Relaxed point defects in BaMg2N2 (P-3m1)

Each is one defect in a periodic cell, named by the atoms that it adds and removes. Nearby atoms may have rearranged, and its site needn't be the most stable one. Unless it was free, the lattice is the bulk crystal's, which may come from another functional.

N in place of one Ba atom (Ba11Mg24N25, charge -1, atomic moments summing to 1.3 μB), loosely relaxed in r2SCAN:
60
Lattice="7.3584 0 -6.701 -3.6792 6.3725 -6.701 3.6792 6.3725 6.701" pbc="T T T"
Mg 3.739 4.169 -9.171
Mg 1.745 7.392 -9.167
Mg 5.558 7.487 -9.168
N 5.511 5.345 -8.654
N 3.637 8.431 -8.65
N 1.88 5.26 -8.642
Ba 3.688 6.374 -6.76
Ba 1.874 9.523 -6.695
Ba 5.632 9.714 -6.661
Ba 5.556 3.057 -6.556
Ba -0.182 6.36 -6.582
Ba 7.39 6.39 -6.628
N 7.321 4.168 -4.754
N 3.668 4.197 -4.691
N -0.015 4.288 -4.735
N 1.866 7.439 -4.693
N 5.563 7.38 -4.687
N 3.74 10.586 -4.747
N 5.413 1.05 -4.58
N -1.776 7.472 -4.584
N 7.375 10.529 -4.601
Mg 7.327 1.912 -4.165
Mg 1.896 5.332 -4.199
Mg 5.481 5.267 -4.152
Mg -2.014 5.398 -4.188
Mg 3.746 8.452 -4.175
Mg 5.664 11.706 -4.152
Mg 3.593 2.101 -4.108
Mg 0.047 8.52 -4.1
Mg 7.395 8.459 -4.128
Mg 7.314 4.135 -2.558
Mg -0.025 4.522 -2.602
Mg 3.756 10.596 -2.561
Mg 1.877 0.849 -2.499
Mg 3.632 4.211 -2.49
Mg 9.119 7.2 -2.502
Mg 1.887 7.447 -2.503
Mg 5.566 7.356 -2.499
Mg 0 10.72 -2.499
N 0.013 2.44 -2.162
N 9.105 5.159 -2.083
N 1.93 11.562 -2.09
N 5.494 5.24 -1.973
N 1.841 5.339 -1.996
N 3.743 8.469 -1.976
N 3.582 2.075 -1.928
N 7.411 8.414 -1.938
N 0.044 8.52 -1.923
N -0.054 1.411 -1.382
Ba 1.758 9.742 -0.06
Ba 3.692 6.351 0.011
Ba 5.514 9.551 -0.038
Ba 1.773 3.047 0.09
Ba 7.583 6.332 0.071
N 3.68 4.215 1.964
N 5.46 7.405 2.042
N 1.863 7.384 2.055
Mg 3.641 8.549 2.417
Mg 1.814 5.193 2.505
Mg 5.556 5.223 2.491

N in place of one Ba atom (Ba11Mg24N25, charge -3), loosely relaxed in r2SCAN:
60
Lattice="7.3584 0 -6.701 -3.6792 6.3725 -6.701 3.6792 6.3725 6.701" pbc="T T T"
Mg 3.676 4.137 -9.217
Mg 1.681 7.391 -9.225
Mg 5.598 7.523 -9.202
N 5.469 5.349 -8.751
N 1.857 5.28 -8.712
N 3.635 8.422 -8.75
Ba 3.639 6.349 -6.802
Ba 5.681 2.901 -6.735
Ba 5.612 9.708 -6.675
Ba -0.219 6.438 -6.611
N -2.536 7.051 -5.413
N 7.297 4.166 -4.782
N -0.064 4.303 -4.797
N 3.731 10.606 -4.785
N 3.601 4.237 -4.734
N 5.53 7.369 -4.734
N 1.911 7.492 -4.689
N 5.318 1.046 -4.638
N -1.51 7.66 -4.559
N 7.301 10.451 -4.632
Mg -2.063 5.346 -4.254
Mg 7.232 1.895 -4.246
Mg 3.548 2.109 -4.172
Mg 5.447 5.237 -4.227
Mg 1.806 5.374 -4.217
Mg 7.37 8.396 -4.172
Mg 3.733 8.48 -4.209
Mg 5.625 11.715 -4.215
Mg 0.183 8.653 -4.12
Mg 7.318 4.139 -2.614
Mg -0.069 4.29 -2.62
Mg 9.278 7.328 -2.566
Mg 3.725 10.643 -2.584
Mg 1.663 1.009 -2.492
Mg 3.582 4.235 -2.537
Mg 5.519 7.355 -2.53
Mg 1.9 7.457 -2.505
Mg 0.004 10.821 -2.538
N -0.082 2.19 -2.168
N 9.115 5.238 -2.12
N 1.899 11.663 -2.146
N 3.572 2.126 -1.994
N 5.48 5.236 -2.034
N 1.781 5.341 -2.046
N 7.37 8.398 -1.972
N 3.724 8.498 -2.016
N 0.06 8.568 -1.944
Ba 5.502 3.162 -0.054
Ba 1.727 9.846 -0.072
Ba -0.005 6.332 -0.03
Ba 3.65 6.344 0.033
Ba 7.52 6.321 -0.041
Ba 5.491 9.567 -0.024
Ba 1.745 2.988 0.058
N 1.81 7.365 1.918
N 5.448 7.449 1.902
N 3.734 4.321 1.963
Mg 3.608 8.54 2.437
Mg 1.79 5.227 2.461
Mg 5.58 5.334 2.458

N in place of one Ba atom (Ba11Mg24N25, charge -5), loosely relaxed in r2SCAN:
60
Lattice="7.3584 0 -6.701 -3.6792 6.3725 -6.701 3.6792 6.3725 6.701" pbc="T T T"
Mg 3.767 6.772 -11.601
Mg 2.01 7.616 -9.216
Mg 5.495 7.559 -9.177
Mg 3.794 4.27 -9.129
N 1.832 5.297 -8.586
N 5.57 5.314 -8.588
N 3.799 8.578 -8.377
Ba -0.449 6.557 -6.982
Ba 7.313 6.41 -6.76
Ba 5.641 9.882 -6.814
Ba 1.955 3.262 -6.651
Ba 3.64 6.374 -6.681
Ba 5.857 2.846 -6.406
N 0.092 4.259 -4.789
N 7.359 4.513 -4.816
N 3.677 4.297 -4.685
N 1.919 7.488 -4.667
N 5.51 7.53 -4.718
N 3.71 10.614 -4.672
N 5.361 0.888 -4.512
N 7.391 10.794 -4.531
N -1.572 7.263 -4.426
Mg 1.814 5.388 -4.194
Mg 5.532 5.4 -4.21
Mg 0.069 8.385 -4.179
Mg 3.719 8.526 -4.213
Mg 7.23 8.641 -4.215
Mg -1.606 5.286 -4.034
Mg 5.417 11.633 -3.993
Mg 3.494 1.871 -3.925
Mg 7.361 4.061 -2.762
Mg 9.072 7.62 -2.736
Mg 0.034 10.531 -2.688
Mg 3.724 4.254 -2.569
Mg 0.07 4.202 -2.508
Mg 1.886 7.49 -2.495
Mg 5.527 7.459 -2.504
Mg 3.599 10.542 -2.501
N -0.255 2.245 -2.332
N 9.368 5.431 -2.197
N 5.58 5.348 -2.052
N 7.306 8.515 -2.053
N 1.781 11.536 -2.147
N 1.845 5.347 -2.037
N 3.695 8.49 -1.98
N 3.929 2.278 -1.879
N 0.037 8.559 -1.934
Ba 3.668 6.338 -0.051
Ba 7.626 6.425 -0.088
N 0.424 0.919 0.018
Ba 5.528 3.28 0.033
Ba 1.718 3.013 0.051
Ba 1.77 9.819 0.105
N 5.547 7.403 1.645
N 1.798 7.54 1.797
N 3.686 4.227 1.918
Mg 1.856 5.393 2.433
Mg 3.802 8.495 2.421
Mg 5.594 5.46 2.516
Mg 3.972 6.676 4.933

N in place of one Ba atom (Ba11Mg24N25, charge -2, atomic moments summing to 0.6 μB), loosely relaxed in r2SCAN:
60
Lattice="7.3584 0 -6.701 -3.6792 6.3725 -6.701 3.6792 6.3725 6.701" pbc="T T T"
Mg 3.628 4.148 -9.211
Mg 1.677 7.379 -9.225
Mg 5.582 7.522 -9.188
N 5.478 5.351 -8.763
N 3.639 8.434 -8.76
N 1.833 5.283 -8.701
Ba 5.599 2.964 -6.764
Ba 3.646 6.355 -6.77
Ba -0.224 6.42 -6.686
Ba 5.624 9.712 -6.672
N -2.472 7.075 -5.193
N 7.301 4.144 -4.785
N -0.078 4.312 -4.782
N 3.725 10.604 -4.794
N 3.598 4.233 -4.743
N 5.531 7.362 -4.741
N 1.906 7.47 -4.695
N 5.315 1.056 -4.647
N -1.458 7.722 -4.567
N 7.29 10.45 -4.631
Mg 7.141 1.973 -4.211
Mg 3.547 2.113 -4.174
Mg -2.051 5.203 -4.215
Mg 5.455 5.233 -4.225
Mg 1.805 5.36 -4.217
Mg 7.371 8.395 -4.17
Mg 3.735 8.475 -4.209
Mg 5.619 11.726 -4.226
Mg 0.253 8.69 -4.112
Mg 3.604 4.241 -2.551
Mg 7.329 4.163 -2.608
Mg -0.052 4.302 -2.608
Mg 9.287 7.323 -2.561
Mg 3.725 10.625 -2.606
Mg 1.65 0.994 -2.539
Mg 1.909 7.422 -2.507
Mg 5.517 7.351 -2.54
Mg -0.005 10.845 -2.529
N -0.072 2.203 -2.148
N 9.111 5.243 -2.127
N 1.906 11.659 -2.147
N 3.575 2.117 -1.989
N 5.488 5.235 -2.035
N 1.797 5.314 -2.026
N 7.359 8.413 -1.972
N 3.718 8.49 -2.016
N 0.068 8.55 -1.95
Ba 1.74 3.007 -0.065
Ba 5.506 3.162 -0.078
Ba 7.536 6.335 -0.055
Ba 1.737 9.773 -0.121
Ba 3.669 6.344 0.045
Ba -0.005 6.356 -0.017
Ba 5.483 9.546 -0.022
N 1.812 7.366 1.924
N 5.437 7.451 1.919
N 3.722 4.322 1.959
Mg 1.789 5.221 2.451
Mg 5.586 5.323 2.451
Mg 3.591 8.551 2.451

N in place of one Ba atom (Ba11Mg24N25, charge -4, atomic moments summing to 0.8 μB), loosely relaxed in r2SCAN:
60
Lattice="7.3584 0 -6.701 -3.6792 6.3725 -6.701 3.6792 6.3725 6.701" pbc="T T T"
Mg 3.716 6.714 -11.692
Mg 2.044 7.62 -9.255
Mg 5.45 7.545 -9.23
Mg 3.771 4.288 -9.141
N 1.827 5.299 -8.601
N 5.561 5.328 -8.616
N 3.793 8.577 -8.395
Ba -0.379 6.571 -7.058
Ba 7.305 6.438 -6.771
Ba 5.627 9.843 -6.81
Ba 3.623 6.378 -6.681
Ba 1.948 3.274 -6.638
Ba 5.827 2.906 -6.332
N 7.365 4.545 -4.801
N 0.081 4.198 -4.712
N 3.697 4.306 -4.703
N 1.902 7.463 -4.685
N 5.509 7.555 -4.726
N 3.686 10.611 -4.673
N 5.379 0.877 -4.567
N 7.385 10.821 -4.579
N -1.63 7.243 -4.528
Mg 1.806 5.363 -4.187
Mg 5.544 5.454 -4.202
Mg 0.05 8.359 -4.211
Mg 3.701 8.52 -4.218
Mg 7.249 8.635 -4.208
Mg -1.614 5.272 -4.059
Mg 5.389 11.625 -4.007
Mg 3.484 1.86 -3.938
Mg 7.322 4.041 -2.77
Mg 9.071 7.636 -2.665
Mg 0.043 10.485 -2.687
Mg 3.754 4.264 -2.585
Mg 0.046 4.194 -2.479
Mg 1.867 7.473 -2.511
Mg 5.515 7.492 -2.506
Mg 3.598 10.521 -2.503
N -0.229 2.199 -2.192
N 9.43 5.462 -2.137
N 1.778 11.503 -2.111
N 1.844 5.331 -2.031
N 5.584 5.369 -2.045
N 0.002 8.509 -1.994
N 3.674 8.479 -1.978
N 7.295 8.539 -2.044
N 3.964 2.282 -1.921
Ba 3.656 6.356 -0.053
Ba 7.562 6.417 -0.098
N 0.597 1.052 0.004
Ba 1.812 3.173 0.049
Ba 5.54 3.28 0.029
Ba 1.817 9.774 0.113
N 5.535 7.39 1.661
N 3.681 4.232 1.925
N 1.813 7.559 1.868
Mg 1.856 5.434 2.476
Mg 5.57 5.443 2.531
Mg 3.825 8.453 2.502
Mg 3.974 6.585 4.985

N in place of one Mg atom (Ba12Mg23N25, charge +1), loosely relaxed in r2SCAN:
60
Lattice="7.3584 0 -6.701 -3.6792 6.3725 -6.701 3.6792 6.3725 6.701" pbc="T T T"
Mg 2.062 7.468 -9.193
Mg 5.372 7.482 -9.2
Mg 3.742 4.192 -9.106
N 1.837 5.315 -8.635
N 5.526 5.303 -8.646
N 3.714 8.498 -8.36
Ba 0.062 6.375 -6.828
Ba 7.306 6.429 -6.778
Ba 3.732 6.316 -6.588
Ba 5.492 9.58 -6.644
Ba 5.688 3.076 -6.356
N 7.41 1.364 -4.953
N 7.356 4.556 -4.812
N -0.043 4.306 -4.702
N 3.683 4.255 -4.668
N 1.829 7.435 -4.714
N 5.458 7.514 -4.673
N 3.723 10.701 -4.69
N -2.43 7.306 -4.57
N 7.369 10.564 -4.636
N 6.237 0.929 -4.524
Mg 1.77 5.322 -4.151
Mg 3.636 8.567 -4.187
Mg 3.463 2.271 -4.095
Mg -1.912 5.196 -4.097
Mg 5.563 5.431 -4.104
Mg 7.304 8.501 -4.15
Mg 0.255 8.621 -4.141
Mg 5.624 11.568 -4.084
Mg 7.446 3.955 -2.76
Mg 9.189 7.608 -2.555
Mg -0.066 10.616 -2.634
Mg 1.85 1.1 -2.529
Mg 0 4.25 -2.453
Mg 3.651 4.316 -2.495
Mg 1.863 7.423 -2.509
Mg 5.419 7.512 -2.529
Mg 3.655 10.636 -2.529
N 3.756 2.11 -2.051
N 9.18 5.315 -2.071
N -0.051 8.52 -2.102
N 0.021 2.122 -1.989
N 1.826 5.334 -1.954
N 5.47 5.362 -1.969
N 3.632 8.54 -1.972
N 1.836 11.718 -2.025
N 7.325 8.478 -1.941
Ba 7.315 6.267 -0.304
Ba 5.489 3.239 -0.117
Ba 3.624 6.362 0.039
Ba 1.809 9.564 0.036
Ba 5.528 9.555 -0.035
Ba 1.684 3.119 0.286
N 3.675 4.264 1.949
N 5.528 7.488 1.989
N 1.854 7.554 1.995
Mg 5.574 5.374 2.504
Mg 1.776 5.504 2.526
Mg 3.693 8.558 2.528
Ba 3.647 6.226 6.294

N in place of one Mg atom (Ba12Mg23N25, charge +3), relaxed in r2SCAN:
60
Lattice="7.3584 0 -6.701 -3.6792 6.3725 -6.701 3.6792 6.3725 6.701" pbc="T T T"
N 3.111 8.163 -10.047
Mg 1.011 6.959 -9.386
Mg 5.786 7.263 -9.429
Mg 3.799 4.233 -9.219
N 3.742 8.525 -9.106
N 1.801 5.189 -8.842
N 5.557 5.285 -8.668
Ba 5.538 9.481 -6.877
Ba 5.565 3.218 -6.658
Ba -3.641 6.338 -6.644
Ba 3.649 6.362 -6.648
Ba 0.04 6.299 -6.504
N 3.686 4.379 -4.773
N 7.367 4.6 -4.806
N -1.548 7.221 -4.779
N 1.907 7.465 -4.761
N 5.491 7.539 -4.758
N 7.413 10.539 -4.77
N 3.628 10.633 -4.767
N 0.106 4.196 -4.677
N 6.134 1.41 -4.245
Mg -1.725 5.143 -4.183
Mg 5.5 5.449 -4.238
Mg 0.142 8.521 -4.184
Mg 3.676 8.515 -4.219
Mg 7.397 8.451 -4.188
Mg 3.152 2.51 -4.121
Mg 1.864 5.343 -4.145
Mg 5.532 11.003 -4.13
Mg 7.387 4.506 -2.751
Mg 5.503 7.499 -2.572
Mg 0.005 10.652 -2.572
Mg 0.141 4.2 -2.465
Mg 3.725 4.359 -2.459
Mg 1.893 7.45 -2.547
Mg 9.238 7.502 -2.504
Mg 3.506 10.577 -2.531
Mg 1.758 1.077 -2.416
N 3.614 2.181 -2.101
N 9.207 5.317 -1.995
N 1.902 5.371 -1.995
N 5.582 5.355 -1.997
N -0.003 8.538 -2.048
N 3.671 8.521 -2.023
N 7.374 8.513 -1.972
N 1.813 11.728 -1.98
N -0.009 2.123 -1.907
Ba 5.464 9.596 -0.182
Ba 7.306 6.353 -0.127
Ba 5.405 3.184 0.018
Ba 0.055 6.385 -0.038
Ba 3.648 6.39 -0.015
Ba 1.836 9.503 0.015
Ba 1.65 3.068 0.441
N 3.717 4.27 1.93
N 1.907 7.514 2.001
N 5.526 7.454 1.98
Mg 5.515 5.396 2.5
Mg 1.916 5.476 2.494
Mg 3.698 8.515 2.531

N in place of one Mg atom (Ba12Mg23N25, charge -1, atomic moments summing to 1.3 μB), loosely relaxed in r2SCAN:
60
Lattice="7.3584 0 -6.701 -3.6792 6.3725 -6.701 3.6792 6.3725 6.701" pbc="T T T"
Mg 5.311 7.504 -9.422
Mg 3.755 4.281 -9.24
Mg 1.995 7.485 -9.229
N 1.899 5.335 -8.77
N 5.56 5.3 -8.677
N 3.689 8.486 -8.406
Ba 5.548 9.568 -6.837
Ba 1.849 3.205 -6.735
Ba 0.067 6.418 -6.726
Ba 3.706 6.386 -6.66
Ba 5.531 3.234 -6.636
Ba -3.619 6.348 -6.648
N 5.244 0.879 -4.876
N 7.349 4.598 -4.767
N 0.105 4.212 -4.692
N 3.703 4.236 -4.712
N -1.507 7.274 -4.749
N 1.943 7.447 -4.685
N 5.508 7.524 -4.691
N 3.646 10.635 -4.688
N 7.405 10.642 -4.704
N 6.332 1.519 -4.614
Mg 3.515 2.161 -4.171
Mg 1.873 5.33 -4.157
Mg 5.525 5.439 -4.159
Mg 7.364 8.5 -4.17
Mg 3.71 8.566 -4.203
Mg 5.497 11.462 -4.168
Mg -1.658 5.264 -4.14
Mg 0.13 8.431 -4.095
Mg 7.255 3.947 -2.771
Mg 0.022 10.674 -2.562
Mg 1.856 1.109 -2.452
Mg 0.136 4.204 -2.466
Mg 3.679 4.231 -2.504
Mg 1.959 7.455 -2.513
Mg 5.483 7.499 -2.534
Mg 9.264 7.548 -2.49
Mg 3.652 10.654 -2.506
N 3.775 2.098 -2.078
N 5.493 5.304 -2.013
N 1.889 5.356 -1.983
N 9.255 5.367 -1.962
N 7.376 8.51 -1.962
N 0.06 8.568 -1.978
N 3.712 8.554 -1.958
N 1.869 11.732 -1.954
N 0.043 2.142 -1.938
Ba 7.315 6.242 -0.261
Ba -0.018 6.416 -0.154
Ba 5.441 3.195 0.011
Ba 1.841 9.554 0.039
Ba 3.622 6.306 0.066
Ba 1.582 3.062 0.572
N 3.668 4.277 2.001
N 1.886 7.542 2.028
N 5.49 7.451 1.998
Mg 5.559 5.384 2.539
Mg 3.727 8.516 2.54
Mg 1.765 5.495 2.607

N in place of one Mg atom (Ba12Mg23N25, charge -3), relaxed in r2SCAN:
60
Lattice="7.3584 0 -6.701 -3.6792 6.3725 -6.701 3.6792 6.3725 6.701" pbc="T T T"
Ba 3.684 6.464 -13.194
Mg 5.33 7.542 -9.403
Mg 3.753 4.276 -9.248
Mg 2.097 7.562 -9.243
N 1.903 5.348 -8.754
N 5.553 5.336 -8.706
N 3.742 8.533 -8.335
Ba 0.039 6.444 -6.802
Ba 5.565 9.673 -6.782
Ba 1.924 3.152 -6.694
Ba 3.725 6.359 -6.68
Ba 5.571 3.118 -6.51
N 5.14 0.81 -5.184
N 7.386 4.62 -4.76
N 0.091 4.212 -4.698
N 3.679 4.219 -4.725
N -1.467 7.316 -4.725
N 1.952 7.438 -4.674
N 5.51 7.503 -4.705
N 3.647 10.595 -4.661
N 7.414 10.651 -4.702
N 6.188 1.456 -4.527
Mg 3.619 2.03 -4.194
Mg 1.849 5.328 -4.169
Mg 5.519 5.403 -4.168
Mg 3.718 8.536 -4.205
Mg 7.362 8.505 -4.179
Mg 5.473 11.62 -4.184
Mg -1.655 5.303 -4.142
Mg 0.154 8.455 -4.089
Mg 7.318 4.014 -2.739
Mg 1.824 1.111 -2.464
Mg 0.092 4.198 -2.457
Mg 3.657 4.186 -2.54
Mg 1.954 7.445 -2.501
Mg 5.503 7.464 -2.539
Mg 9.229 7.528 -2.453
Mg 3.695 10.622 -2.511
Mg 0.019 10.706 -2.534
N 3.769 2.076 -2.074
N 5.446 5.271 -2.061
N 0.023 2.142 -1.968
N 1.862 5.339 -1.992
N 9.222 5.346 -2.011
N 3.723 8.521 -1.953
N 7.344 8.505 -2.014
N 0.087 8.585 -1.961
N 1.894 11.72 -1.975
Ba 7.286 6.235 -0.183
Ba -0.059 6.398 -0.142
Ba 5.469 3.22 0.008
Ba 3.64 6.305 0.039
Ba 1.856 9.605 0.033
Ba 1.594 3.073 0.552
N 3.684 4.282 2.014
N 5.459 7.433 2.021
N 1.877 7.55 2.008
Mg 3.699 8.511 2.537
Mg 5.563 5.357 2.555
Mg 1.791 5.509 2.586

N in place of one Mg atom (Ba12Mg23N25, charge +2, atomic moments summing to 0.7 μB), relaxed in r2SCAN:
60
Lattice="7.3584 0 -6.701 -3.6792 6.3725 -6.701 3.6792 6.3725 6.701" pbc="T T T"
Mg 2.007 7.488 -9.171
Mg 5.418 7.487 -9.17
Mg 3.73 4.22 -9.107
N 1.813 5.341 -8.656
N 5.53 5.311 -8.658
N 3.711 8.487 -8.39
Ba 0.044 6.388 -6.808
Ba 7.318 6.447 -6.758
Ba 5.502 9.586 -6.666
Ba 3.714 6.335 -6.593
Ba 5.645 3.109 -6.39
N 7.449 1.28 -4.808
N 7.356 4.524 -4.84
N -0.021 4.296 -4.699
N 3.692 4.267 -4.676
N 1.843 7.421 -4.716
N 5.468 7.517 -4.685
N 3.705 10.688 -4.694
N -2.392 7.263 -4.591
N 7.368 10.578 -4.632
N 6.273 0.892 -4.536
Mg 7.304 8.511 -4.151
Mg 3.644 8.558 -4.187
Mg 3.376 2.321 -4.079
Mg -1.874 5.11 -4.091
Mg 1.787 5.312 -4.15
Mg 5.569 5.439 -4.115
Mg 0.322 8.65 -4.137
Mg 5.586 11.49 -4.08
Mg 7.437 3.963 -2.761
Mg 9.178 7.61 -2.553
Mg -0.084 10.618 -2.637
Mg 1.832 1.082 -2.516
Mg 3.685 4.34 -2.49
Mg 1.876 7.392 -2.504
Mg 5.426 7.52 -2.535
Mg 3.622 10.641 -2.531
Mg 0.018 4.253 -2.442
N 9.178 5.323 -2.074
N -0.036 8.52 -2.108
N 0.013 2.123 -1.96
N 3.74 2.119 -2.047
N 5.498 5.369 -1.98
N 3.626 8.547 -1.976
N 1.812 11.714 -2.016
N 1.842 5.313 -1.938
N 7.323 8.504 -1.938
Ba 7.307 6.286 -0.312
Ba 5.508 3.246 -0.113
Ba 5.512 9.558 -0.054
Ba 1.779 9.549 0.003
Ba 3.647 6.389 0.055
Ba 1.729 3.167 0.216
N 3.673 4.269 1.942
N 5.507 7.488 1.998
N 1.842 7.555 1.997
Mg 5.562 5.375 2.497
Mg 1.773 5.5 2.521
Mg 3.682 8.56 2.534
Ba 3.63 6.225 6.295

N in place of one Mg atom (Ba12Mg23N25, charge -2, atomic moments summing to 0.6 μB), loosely relaxed in r2SCAN:
60
Lattice="7.3584 0 -6.701 -3.6792 6.3725 -6.701 3.6792 6.3725 6.701" pbc="T T T"
Ba 3.718 6.451 -13.279
Mg 5.348 7.537 -9.394
Mg 3.753 4.285 -9.244
Mg 2.07 7.536 -9.224
N 1.902 5.35 -8.758
N 5.562 5.321 -8.696
N 3.73 8.52 -8.338
Ba 0.04 6.434 -6.77
Ba 5.568 9.608 -6.794
Ba 1.877 3.183 -6.716
Ba 3.729 6.37 -6.669
Ba 5.582 3.158 -6.586
N 5.195 0.853 -5.094
N 7.368 4.598 -4.756
N 0.088 4.214 -4.703
N 3.694 4.208 -4.726
N -1.498 7.305 -4.734
N 1.942 7.439 -4.685
N 5.511 7.505 -4.697
N 3.652 10.614 -4.672
N 7.398 10.662 -4.705
N 6.241 1.477 -4.525
Mg 3.572 2.081 -4.183
Mg 1.859 5.324 -4.167
Mg 5.524 5.405 -4.154
Mg 3.712 8.545 -4.208
Mg 7.36 8.506 -4.167
Mg 5.478 11.557 -4.165
Mg -1.666 5.295 -4.144
Mg 0.143 8.449 -4.098
Mg 7.323 4 -2.73
Mg 1.839 1.108 -2.465
Mg 0.111 4.202 -2.47
Mg 3.671 4.2 -2.529
Mg 1.95 7.446 -2.514
Mg 5.496 7.478 -2.537
Mg 9.229 7.528 -2.47
Mg 3.668 10.637 -2.508
Mg 0.009 10.688 -2.546
N 3.78 2.081 -2.081
N 0.029 2.136 -1.967
N 1.877 5.343 -1.993
N 5.467 5.289 -2.037
N 9.217 5.342 -1.994
N 3.713 8.535 -1.958
N 7.353 8.514 -1.988
N 0.067 8.567 -1.977
N 1.873 11.723 -1.965
Ba 7.291 6.227 -0.192
Ba -0.036 6.4 -0.138
Ba 5.463 3.212 0.006
Ba 3.634 6.306 0.036
Ba 1.855 9.587 0.032
Ba 1.593 3.075 0.571
N 3.675 4.284 2.011
N 5.475 7.441 1.998
N 1.873 7.544 2.014
Mg 5.552 5.365 2.55
Mg 3.705 8.51 2.534
Mg 1.783 5.501 2.591

Ba in place of one N atom (Ba13Mg24N23, charge +3, atomic moments summing to 0.8 μB), loosely relaxed in r2SCAN:
60
Lattice="7.3584 0 -6.701 -3.6792 6.3725 -6.701 3.6792 6.3725 6.701" pbc="T T T"
Ba 3.646 6.472 -13.206
Ba 4.608 8.033 -9.668
Mg 3.655 4.337 -9.282
Mg 1.284 7.251 -9.238
N 1.849 5.313 -8.754
N 5.578 5.275 -8.806
Ba 5.497 3.284 -7.089
Ba 1.824 3.259 -6.746
Ba 3.654 6.452 -6.726
Ba 5.698 9.621 -6.662
Ba 0.089 6.233 -6.64
Ba 7.305 6.294 -6.202
N -1.522 7.271 -4.98
N 0.102 4.124 -4.698
N 2.012 7.417 -4.72
N 3.684 10.683 -4.726
N 7.374 10.669 -4.71
N 5.315 1.126 -4.568
N 5.578 7.547 -4.635
N 3.786 4.179 -4.549
N 7.258 4.317 -4.473
Mg 3.799 8.607 -4.257
Mg 5.696 3.073 -4.154
Mg -1.738 5.136 -4.233
Mg 1.899 5.315 -4.194
Mg 0.189 8.48 -4.223
Mg 5.505 11.658 -4.163
Mg 3.249 2.179 -4.094
Mg 7.421 8.571 -4.097
Mg 5.178 5.623 -4.034
Mg 0.204 3.959 -2.594
Mg 2.129 7.523 -2.575
Mg 7.246 4.867 -2.492
Mg 9.182 7.343 -2.485
Mg 0.056 10.584 -2.49
Mg 3.668 10.638 -2.541
Mg 1.685 0.947 -2.411
Mg 3.534 4.257 -2.388
Mg -0.193 6.48 -2.41
Mg 5.551 7.606 -2.441
N 1.663 5.427 -2.078
N 0.13 8.444 -2.078
N -0.072 2.018 -1.961
N 3.765 8.599 -1.96
N 7.398 8.554 -1.965
N 1.835 11.629 -1.963
N 3.429 2.17 -1.947
N 9.196 5.243 -1.944
N 5.353 5.437 -1.921
Ba 1.838 9.523 -0.082
Ba 5.475 3.241 0.036
Ba 3.629 6.371 0.049
Ba 1.741 3.086 0.205
Ba 7.35 6.461 0.243
N 3.662 4.185 2.011
N 5.382 7.347 1.999
N 1.79 7.354 2.058
Mg 3.609 8.365 2.5
Mg 1.932 5.236 2.624
Mg 5.485 5.285 2.559

Ba in place of one N atom (Ba13Mg24N23, charge +5), loosely relaxed in r2SCAN:
60
Lattice="7.3584 0 -6.701 -3.6792 6.3725 -6.701 3.6792 6.3725 6.701" pbc="T T T"
Mg 5.893 7.024 -9.275
Mg 3.678 4.111 -9.179
Mg 1.378 7.11 -9.231
N 5.502 5.124 -8.663
N 1.842 5.191 -8.635
Ba 5.491 3.118 -6.778
Ba 3.63 6.292 -6.567
Ba -0.093 6.308 -6.495
Ba 5.636 9.486 -6.358
Ba 1.657 9.577 -6.379
N 7.357 4.064 -4.828
N 0.011 4.196 -4.722
N 3.674 4.31 -4.74
N 1.77 7.435 -4.711
N 5.518 7.397 -4.727
N 7.333 10.482 -4.671
N 3.663 10.591 -4.681
Mg 7.388 1.742 -4.612
N -1.827 7.265 -4.608
N 5.512 0.986 -4.53
Mg -1.917 5.09 -4.191
Mg 5.499 5.272 -4.226
Mg 7.442 8.417 -4.161
Mg 3.697 2.292 -4.115
Mg 1.818 5.283 -4.141
Mg -0.094 8.484 -4.139
Mg 3.53 8.51 -4.141
Mg 5.645 11.566 -4.079
Mg 9.477 7.519 -2.625
Mg 5.295 7.557 -2.597
Mg 1.919 1.073 -2.509
Mg 0.019 4.207 -2.533
Mg 3.706 4.356 -2.509
Mg 1.781 7.391 -2.515
Mg -0.028 10.517 -2.52
Mg 3.649 10.599 -2.493
Ba 7.315 3.385 -2.397
Mg 7.377 6.252 -2.379
N 5.561 5.406 -2.078
N 9.182 5.361 -2.086
N 7.387 8.282 -2.057
N 0.116 2.119 -1.961
N 3.752 2.199 -1.971
N 1.844 5.304 -1.976
N -0.105 8.445 -1.969
N 3.571 8.504 -1.983
N 1.812 11.67 -1.947
Ba -0.027 12.556 -0.268
Ba 1.868 3.188 -0.145
Ba 3.76 6.375 -0.008
Ba 1.871 9.466 -0.034
Ba 5.541 9.524 -0.002
Ba 0.056 6.296 0.092
Ba 7.431 6.383 0.507
N 3.696 4.195 2.035
N 1.892 7.365 1.971
N 5.596 7.436 2.046
Mg 1.913 5.234 2.481
Mg 3.821 8.512 2.492
Mg 5.443 5.323 2.649
